Relaxed structures: Fm-3m YN(100) on P213 RuGe(100)

2 cells of YN(100) on 1 of RuGe(100), with [010] along [010]; the film is strained by −0.9% and −0.9% in the plane and +0.6% along its normal. The learned potential PET-MAD placed the film on the substrate, for up to three pairs of terminations. DFT then relaxed up to 6 Å on each side of the interface, with the rest of the substrate held and the rest of the film rigid, and the same atoms of each slab alone.

The interface (20 Ge, 20 N, 20 Ru and 20 Y atoms), relaxed in r2SCAN+rVV10:
80
Lattice="4.8428 0 0 0 4.8428 0 0 0 60.48" pbc="T T F"
Ge 0.853 3.149 6.861
Ru 1.576 0.739 6.96
Ge 3.991 0.745 7.586
Ru 3.17 3.103 7.844
Ru 0.627 4.194 9.165
Ge 1.654 1.68 9.25
Ge 3.212 4.062 10.113
Ru 4.229 1.804 10.273
Ru 1.807 0.633 11.504
Ge 0.792 3.213 11.687
Ge 4.051 0.792 12.525
Ru 3.042 3.042 12.696
Ru 0.621 4.222 13.938
Ge 1.629 1.629 14.109
Ge 3.213 4.051 14.946
Ru 4.222 1.8 15.117
Ru 1.8 0.621 16.359
Ge 0.792 3.213 16.53
Ge 4.051 0.792 17.368
Ru 3.042 3.042 17.539
Ru 0.621 4.222 18.781
Ge 1.629 1.629 18.952
Ge 3.213 4.051 19.789
Ru 4.222 1.8 19.96
Ru 1.8 0.621 21.202
Ge 0.792 3.213 21.373
Ge 4.051 0.792 22.211
Ru 3.042 3.042 22.382
Ru 0.621 4.222 23.624
Ge 1.629 1.629 23.795
Ge 3.214 4.065 24.637
Ru 4.224 1.796 24.793
Ru 1.808 0.628 26.034
Ge 0.778 3.203 26.189
Ge 4.076 0.783 27.079
Ru 3.045 3.082 27.159
Ru 0.68 4.171 28.413
Ge 1.735 1.6 28.646
Ru 4.242 1.826 29.475
Ge 2.976 4.167 29.576
Y 2.433 1.787 31.637
Y 0.096 4.213 31.582
N 4.831 1.79 31.674
N 2.478 4.215 31.65
Y 0.044 1.789 34.02
N 2.473 1.79 34.041
N 0.066 4.21 34.033
Y 2.488 4.209 34.052
N 0.054 1.789 36.484
Y 2.476 1.789 36.484
Y 0.054 4.21 36.484
N 2.476 4.21 36.484
Y 0.054 1.789 38.942
N 2.476 1.789 38.942
N 0.054 4.21 38.942
Y 2.476 4.21 38.942
N 0.054 1.789 41.4
Y 2.476 1.789 41.4
Y 0.054 4.21 41.4
N 2.476 4.21 41.4
Y 0.054 1.789 43.858
N 2.476 1.789 43.858
N 0.054 4.21 43.858
Y 2.476 4.21 43.858
N 0.054 1.789 46.316
Y 2.476 1.789 46.316
Y 0.054 4.21 46.316
N 2.476 4.21 46.316
Y 0.054 1.789 48.775
N 2.476 1.789 48.775
N 0.054 4.21 48.775
Y 2.476 4.21 48.775
Y 2.478 1.787 51.236
Y 0.057 4.209 51.236
N 0.052 1.788 51.253
N 2.473 4.21 51.253
Y 0.054 1.785 53.631
N 2.474 1.786 53.589
N 0.052 4.207 53.589
Y 2.475 4.206 53.631

The strained slab of Fm-3m YN(100) alone (20 N and 20 Y atoms), relaxed in r2SCAN+rVV10:
40
Lattice="4.8428 0 0 0 4.8428 0 0 0 35.84" pbc="T T F"
Y 2.483 1.78 6.919
Y 0.061 4.201 6.919
N 0.06 1.781 6.961
N 2.481 4.202 6.961
Y 0.062 1.781 9.315
N 2.482 1.784 9.298
N 0.061 4.206 9.298
Y 2.483 4.202 9.315
N 0.062 1.784 11.773
Y 2.483 1.784 11.773
Y 0.062 4.205 11.773
N 2.483 4.205 11.773
Y 0.062 1.784 14.232
N 2.483 1.784 14.232
N 0.062 4.205 14.232
Y 2.483 4.205 14.232
N 0.062 1.784 16.689
Y 2.483 1.784 16.689
Y 0.062 4.205 16.689
N 2.483 4.205 16.689
Y 0.062 1.784 19.148
N 2.483 1.784 19.148
N 0.062 4.205 19.148
Y 2.483 4.205 19.148
N 0.062 1.784 21.606
Y 2.483 1.784 21.606
Y 0.062 4.205 21.606
N 2.483 4.205 21.606
Y 0.062 1.784 24.064
N 2.483 1.784 24.064
N 0.062 4.205 24.064
Y 2.483 4.205 24.064
N 0.059 1.783 26.542
Y 2.485 1.782 26.525
Y 0.064 4.204 26.525
N 2.481 4.205 26.542
Y 0.061 1.78 28.921
N 2.482 1.781 28.879
N 0.06 4.202 28.879
Y 2.483 4.201 28.921
